Relaxed surfaces of CdC4O6N3H5 (P21/c)

Miller indices refer to the conventional cell with roughly a = 7.3 Å, b = 10.2 Å, c = 10.6 Å, beta = 94.5°. A slab's termination, or an adsorbate's site, needn't be the most stable one. Unless it was free, the lattice is the bulk crystal's, which may come from another functional.

A (100) slab (32 C, 8 Cd, 40 H, 24 N and 48 O atoms), relaxed in r2SCAN+rVV10:
152
Lattice="9.9456 0 0 0 10.5178 0 0 0 28.1854" pbc="T T F"
H 3.906 1.706 7.04
H 1.066 6.965 7.04
O 2.136 1.542 7.227
O 4.864 1.775 7.227
O 2.509 4.585 7.244
O 2.837 6.801 7.227
O 0.109 7.034 7.227
O 2.464 9.843 7.244
C 1.814 0.353 7.514
C 3.159 5.612 7.514
H 4.942 2.598 7.739
H 0.031 7.857 7.739
H 5.3 0.441 7.905
H 9.619 5.7 7.905
C 0.517 0.22 8.247
Cd 0.988 3.253 8.223
C 4.456 5.479 8.247
Cd 3.984 8.511 8.223
O 9.35 4.799 8.287
O 5.568 10.058 8.287
N 5.052 4.346 8.59
N 9.866 9.605 8.59
N 9.801 1.319 8.682
N 5.118 6.577 8.682
H 9.032 4.973 9.188
H 5.886 10.232 9.188
C 8.747 0.837 9.328
N 6.132 4.757 9.269
C 6.172 6.095 9.328
N 8.787 10.016 9.269
H 6.796 4.063 9.669
H 8.122 9.322 9.669
C 7.711 1.607 10.083
C 7.208 6.866 10.083
O 7.852 2.837 10.166
O 1.836 3.899 10.177
O 7.067 8.096 10.166
O 3.137 9.158 10.177
O 6.802 0.881 10.59
O 2.904 1.958 10.596
O 8.116 6.14 10.59
O 2.068 7.216 10.596
C 2.753 3.182 10.689
C 2.219 8.441 10.689
H 1.907 0.724 11.188
H 3.066 5.983 11.188
C 3.768 3.965 11.45
H 0.889 4.922 11.387
C 1.205 9.224 11.45
H 4.083 10.18 11.387
N 1.219 0.041 11.563
N 3.754 5.3 11.563
N 4.853 3.496 12.047
N 0.12 8.755 12.047
N 0.142 0.461 12.237
N 4.83 5.72 12.237
O 0.574 5.147 12.279
O 4.399 10.406 12.279
C 5.478 4.595 12.518
C 9.44 9.854 12.518
Cd 5.908 1.531 12.571
Cd 9.011 6.79 12.571
H 0.363 4.288 12.715
H 4.61 9.546 12.715
H 9.881 2.061 13.042
H 5.038 7.32 13.042
C 6.789 4.509 13.229
C 8.129 9.768 13.229
O 7.198 3.332 13.437
O 7.72 8.591 13.437
O 7.569 0.316 13.556
O 9.796 2.898 13.554
H 8.818 3.063 13.635
O 7.349 5.574 13.556
O 5.123 8.157 13.554
H 6.101 8.322 13.635
H 3.845 1.361 14.55
O 4.823 1.525 14.632
O 2.596 4.108 14.63
H 1.128 6.62 14.55
O 0.15 6.784 14.632
O 2.377 9.367 14.63
O 2.226 1.091 14.748
O 2.747 6.35 14.748
C 3.157 5.174 14.956
C 1.816 10.432 14.956
H 4.908 2.362 15.143
H 0.065 7.621 15.143
H 5.336 0.136 15.471
H 9.583 5.395 15.471
Cd 0.935 2.893 15.614
Cd 4.038 8.151 15.614
C 4.467 5.087 15.667
C 0.505 10.346 15.667
N 5.115 3.963 15.949
O 9.372 4.535 15.907
N 9.803 9.222 15.949
O 5.547 9.794 15.907
N 9.826 0.927 16.139
N 5.093 6.186 16.139
N 6.192 4.383 16.622
N 8.726 9.641 16.622
C 8.74 0.459 16.736
C 6.178 5.718 16.736
H 9.056 4.761 16.798
H 5.862 10.02 16.798
H 6.88 3.699 16.997
H 8.039 8.958 16.997
C 7.726 1.242 17.497
C 7.192 6.5 17.497
O 7.877 2.466 17.59
O 1.83 3.542 17.595
O 7.041 7.725 17.59
O 3.143 8.801 17.595
O 6.809 0.524 18.008
O 2.879 1.587 18.02
O 8.109 5.783 18.008
O 2.094 6.846 18.02
C 2.738 2.816 18.102
C 2.235 8.075 18.102
H 1.823 0.361 18.516
H 3.149 5.62 18.516
C 3.774 3.587 18.857
N 3.814 4.925 18.917
C 1.199 8.846 18.857
N 1.159 10.184 18.917
H 0.913 4.709 18.998
H 4.059 9.968 18.998
N 4.828 3.105 19.503
N 0.145 8.364 19.503
N 0.079 0.078 19.595
N 4.893 5.337 19.595
C 5.49 4.203 19.939
O 0.595 4.883 19.898
C 9.429 9.462 19.939
O 4.377 10.142 19.898
Cd 5.961 1.171 19.963
Cd 8.957 6.43 19.963
H 0.327 3.982 20.28
H 4.646 9.241 20.28
H 9.915 1.826 20.446
H 5.004 7.085 20.446
C 6.786 4.07 20.671
C 8.132 9.329 20.671
O 7.437 5.098 20.941
O 7.481 10.357 20.941
O 9.837 2.648 20.959
O 7.109 2.881 20.959
O 5.082 7.907 20.959
O 7.81 8.14 20.959
H 8.879 2.717 21.145
H 6.039 7.976 21.145

A (11-1) slab (32 C, 8 Cd, 40 H, 24 N and 48 O atoms), relaxed in r2SCAN+rVV10 with the first 70 atoms held:
152
Lattice="12.5106 0 0 4.0195 11.7235 0 0 0 27.4274" pbc="T T F"
H 6.511 10.345 11.305
O 12.588 6.688 11.603
C 11.535 7.357 11.615
N 6.298 3.848 11.749
O 7.122 7.325 11.679
C 6.287 5.17 11.839
C 13.396 10.171 11.777
O 5.589 1.214 11.929
N 14.563 9.501 11.879
O 7.2 10.386 11.989
Cd 8.763 8.777 12.212
H 10.756 2.961 12.255
C 5.131 3.461 12.306
N 5.147 5.553 12.431
O 9.182 1.948 12.456
C 4.769 2.019 12.455
O 11.445 3.558 12.593
O 10.715 7.476 12.57
H 9.746 11.422 12.55
H 11.483 0.695 12.749
N 4.401 4.484 12.736
H 4.821 6.511 12.675
H 6.744 10.653 12.822
N 12.666 10.108 12.884
H 10.915 10.467 13.022
O 3.716 1.736 13.061
H 2.65 4.45 13.119
O 4.162 8.002 13.118
C 14.552 9.001 13.106
O 9.936 10.582 13.051
H 10.99 4.189 13.198
O 1.671 4.425 13.235
N 11.157 0.493 13.717
C 8.924 1.631 13.657
H 10.578 6.251 13.658
N 13.412 9.365 13.71
H 1.481 3.607 13.77
C 3.134 8.228 13.77
O 10.387 5.433 14.192
H 13.579 5.67 14.23
C 10.017 0.857 14.321
O 7.896 1.856 14.31
H 9.409 5.408 14.309
O 8.342 8.122 14.367
O 6.142 10.999 14.377
H 5.163 11.115 14.406
N 15.922 11.474 14.543
H 9.334 10.929 14.606
N 7.657 5.374 14.692
H 13.087 9.163 14.679
H 7.237 3.347 14.752
O 13.124 6.3 14.835
O 1.344 2.383 14.858
H 6.332 10.16 14.877
N 6.911 4.305 14.996
C 7.289 7.839 14.973
O 2.876 7.91 14.972
C 6.928 6.397 15.122
Cd 3.295 1.081 15.215
H 13.813 6.897 15.173
O 8.878 11.195 15.438
N 10.006 0.357 15.548
O 6.469 8.644 15.499
C 5.771 4.688 15.588
O 4.937 2.533 15.749
N 5.76 6.011 15.678
C 15.193 11.411 15.651
C 13.034 2.501 15.812
O 11.981 3.17 15.824
H 9.567 11.237 16.123
O 9.465 11.186 7.663
H 11.648 9.646 7.761
H 6.457 3.231 8.583
N 11.267 9.223 8.597
C 9.159 10.554 8.65
O 6.298 2.352 8.941
H 5.306 2.293 9.033
O 14.735 7.906 9.022
H 13.774 8.086 9.077
C 10.104 9.527 9.186
N 11.977 8.368 9.345
H 7.559 11.556 9.336
N 3.602 2.265 9.386
O 4.339 5.085 9.438
O 8.099 10.634 9.397
H 14.832 7.032 9.479
N 2.883 1.148 9.58
O 13.942 10.858 9.617
H 4.688 6.9 9.71
C 2.836 3.273 9.795
O 8.989 3.413 9.814
C 3.213 4.722 9.799
H 9.899 3.104 9.854
O 4.948 7.826 9.928
C 1.715 1.504 10.121
Cd 3.391 9.493 10.092
O 2.287 5.508 10.219
O 4.929 11.036 10.249
N 1.642 2.842 10.26
N 10.032 8.857 10.323
H 8.919 4.239 10.356
C 11.193 8.17 10.398
C 13.091 10.946 10.527
O 12.003 11.581 10.511
C 0.665 0.534 10.556
H 5.671 7.765 10.578
Cd 7.477 2 10.856
O 12.186 0.963 11.172
O 8.516 5.634 11.192
Cd 13.068 4.491 11.307
C 7.417 6.101 11.518
C 4.641 3.757 15.909
Cd 11.501 5.367 16.12
O 3.542 4.224 16.236
O 12.383 8.895 16.256
Cd 4.581 7.858 16.572
H 6.388 2.093 16.849
C 11.393 9.325 16.871
O 4.075 10.001 16.916
C 15.498 10.636 16.901
C 0.865 1.688 17.029
N 2.027 1.001 17.104
H 3.14 5.619 17.072
O 9.772 4.35 17.209
N 10.417 7.016 17.168
O 11.149 10.545 17.178
Cd 8.667 0.365 17.335
C 10.344 8.354 17.306
O 7.111 2.032 17.5
C 8.846 5.136 17.628
O 3.069 6.445 17.614
C 9.222 6.585 17.632
H 14.67 6.754 17.573
H 7.371 2.958 17.717
N 9.175 8.71 17.847
O 14.647 10.724 17.811
H 9.737 2.826 17.948
O 7.719 4.773 17.99
N 8.457 7.593 18.042
O 7.979 10.947 18.031
N 12.592 1.491 18.082
H 8.519 10.025 18.091
C 1.954 0.331 18.242
H 10.795 1.772 18.351
O 9.834 1.952 18.406
H 6.752 7.565 18.394
O 5.761 7.506 18.486
N 0.792 0.636 18.831
H 5.601 6.628 18.845
C 6.919 11.028 18.777
H 0.411 0.212 19.666
O 6.613 10.395 19.764
